Relaxed structures from a DFT study of a recoiling O atom in MgO (Fm-3m); bonded to 6 Mg, 184-atom cell at 0 K, 26° from pointing at a bonded neighbour, on a line that passes 0.8 Å from the Mg atom 4.6 Å ahead

They can include metastable forms, forms that only their symmetry keeps from distorting, and reference structures, such as a clean host or a free molecule. Many lattices were held, and may come from another functional. Learned potentials proposed many of the starting structures, and made any amorphous part.

A supercell after a recoil (92 Mg and 92 O atoms), relaxed in r2SCAN:
184
Lattice="-10.4877 4.1951 6.2926 2.0975 2.0975 12.5853 0 12.5853 4.1951" pbc="T T T"
O -2.08 2.057 2.185
Mg 0.011 2.09 2.16
O 0.017 4.186 2.167
O 0.028 2.139 4.208
O -4.167 2.053 4.292
Mg -2.06 2.061 4.288
Mg -4.169 4.153 4.289
O -2.076 4.158 4.294
Mg 0.032 4.181 4.256
O -4.172 6.249 4.294
Mg -2.076 6.248 4.296
O 0.025 6.262 4.286
O -2.075 8.347 4.3
Mg 0.023 8.35 4.288
O 0.024 10.446 4.288
O 0.017 12.541 6.341
O -2.063 2.047 6.387
Mg 0.034 2.206 6.376
O -8.364 4.148 6.366
Mg -6.264 4.158 6.378
O -4.165 4.153 6.381
Mg -2.081 4.166 6.383
O 0.028 4.196 6.383
Mg -8.364 6.258 6.368
O -6.257 6.255 6.374
Mg -4.168 6.255 6.382
O -2.073 6.255 6.387
Mg 0.025 6.262 6.384
Mg -6.271 8.351 6.386
O -4.17 8.351 6.387
Mg -2.077 8.35 6.39
O 0.024 8.353 6.387
Mg -4.175 10.445 6.389
O -2.073 10.449 6.391
Mg 0.023 10.437 6.375
O -4.174 12.545 6.386
Mg -2.089 12.545 6.376
Mg 0.042 12.567 8.33
O 0.022 2.049 8.477
Mg -8.335 4.146 8.453
O -6.239 4.151 8.457
Mg -4.16 4.152 8.476
O -2.068 4.151 8.478
Mg 0.024 4.167 8.494
Mg -6.245 6.259 8.474
O -4.162 6.253 8.477
Mg -2.072 6.253 8.482
O 0.023 6.255 8.484
O -2.071 8.345 8.481
Mg 0.021 8.342 8.476
Mg -8.362 8.374 8.475
O -6.258 8.364 8.476
Mg -4.168 8.354 8.481
Mg -2.075 10.448 8.5
Mg -10.468 10.458 8.478
O -8.367 10.458 8.478
Mg -6.27 10.454 8.481
O -4.177 10.453 8.48
O 0.023 10.459 8.492
Mg -8.369 12.546 8.48
O -6.274 12.548 8.48
Mg -4.184 12.545 8.473
O -2.063 12.547 8.492
Mg -6.267 14.643 8.485
O 0.435 12.956 10.171
Mg -6.244 4.162 10.549
O -4.164 4.154 10.576
Mg -2.077 4.152 10.579
O 0.02 4.156 10.579
O -2.078 6.245 10.582
Mg 0.02 6.247 10.585
Mg -8.352 6.266 10.588
O -6.246 6.26 10.576
Mg -4.169 6.251 10.579
O -4.188 8.332 10.58
Mg -2.103 8.327 10.588
O 0.017 8.313 10.585
O -8.357 8.378 10.576
Mg -6.269 8.351 10.575
Mg 0.007 10.303 10.597
Mg -4.197 10.421 10.587
O -2.153 10.371 10.59
Mg -8.364 10.458 10.579
O -6.274 10.452 10.58
O -8.367 12.549 10.581
Mg -6.277 12.547 10.581
O -4.211 12.544 10.584
Mg -2.222 12.528 10.595
Mg -8.365 14.64 10.576
O -6.27 14.643 10.578
Mg -4.181 14.652 10.583
Mg -10.464 16.744 10.571
O -0.383 12.142 10.991
Mg -4.163 4.156 12.68
O -2.076 4.154 12.68
Mg 0.016 4.157 12.676
Mg -2.079 6.249 12.685
O 0.018 6.248 12.682
O -8.285 6.335 12.673
Mg -6.241 6.283 12.677
O -4.167 6.253 12.684
O -2.086 8.333 12.692
Mg 0.015 8.327 12.711
Mg -8.337 8.381 12.677
O -6.25 8.374 12.683
Mg -4.171 8.353 12.685
O -4.187 10.444 12.693
Mg -2.088 10.437 12.695
O -8.364 10.461 12.683
Mg -6.267 10.454 12.684
O -6.276 12.549 12.685
Mg -4.194 12.54 12.711
Mg -8.364 12.552 12.681
O -8.367 14.641 12.669
Mg -6.265 14.642 12.678
O -4.174 14.642 12.679
Mg -2.076 14.624 12.682
O 0.013 10.371 12.762
O -2.15 12.536 12.763
Mg 0.005 12.527 12.831
O -8.287 16.746 14.696
Mg -2.074 4.156 14.779
O -2.076 6.247 14.783
Mg -8.366 6.255 14.758
O -6.262 6.252 14.781
Mg -4.168 6.252 14.78
Mg 0.018 6.252 14.783
O -4.175 8.347 14.785
Mg -2.08 8.346 14.786
O 0.017 8.332 14.801
O -8.369 8.36 14.781
Mg -6.268 8.353 14.779
Mg -4.179 10.445 14.787
O -2.085 10.438 14.801
Mg 0.014 10.42 14.806
Mg -8.369 10.454 14.78
O -6.276 10.453 14.784
Mg -6.277 12.55 14.785
O -4.195 12.546 14.804
Mg -2.105 12.538 14.807
O 0.02 12.543 14.82
O -8.373 12.553 14.783
O -6.265 14.644 14.78
Mg -4.173 14.642 14.779
O -2.075 14.645 14.785
Mg -8.365 14.66 14.775
Mg 0.02 14.653 14.787
O -4.168 6.249 16.873
O -8.371 6.252 16.868
Mg -6.267 6.253 16.867
Mg -4.168 8.349 16.872
Mg -8.367 8.352 16.867
O -6.269 8.351 16.872
O -8.368 10.449 16.874
O -4.175 10.447 16.879
Mg -2.079 10.443 16.882
Mg -6.269 10.45 16.872
Mg -8.36 12.538 16.878
Mg -4.178 12.544 16.884
O -2.079 12.545 16.885
Mg 0.021 12.544 16.886
O -6.276 12.55 16.879
Mg -6.258 14.635 16.874
O -4.17 14.644 16.878
Mg -2.078 14.642 16.875
O 0.02 14.645 16.873
O -8.378 14.654 16.876
O -6.229 16.744 16.874
Mg -8.217 16.75 16.865
O -8.377 8.356 18.953
Mg -8.366 10.455 18.966
O -6.268 10.46 18.958
O -8.368 12.547 18.967
O -4.176 12.55 18.97
Mg -6.274 12.554 18.97
Mg -8.386 14.643 18.974
O -6.274 14.649 18.969
Mg -4.174 14.643 18.97
O -8.377 16.741 18.965
Mg -6.256 16.742 18.983
O -4.167 16.739 18.975
O -8.367 14.646 21.076
Mg -8.358 16.74 21.079
O -6.27 16.739 21.067
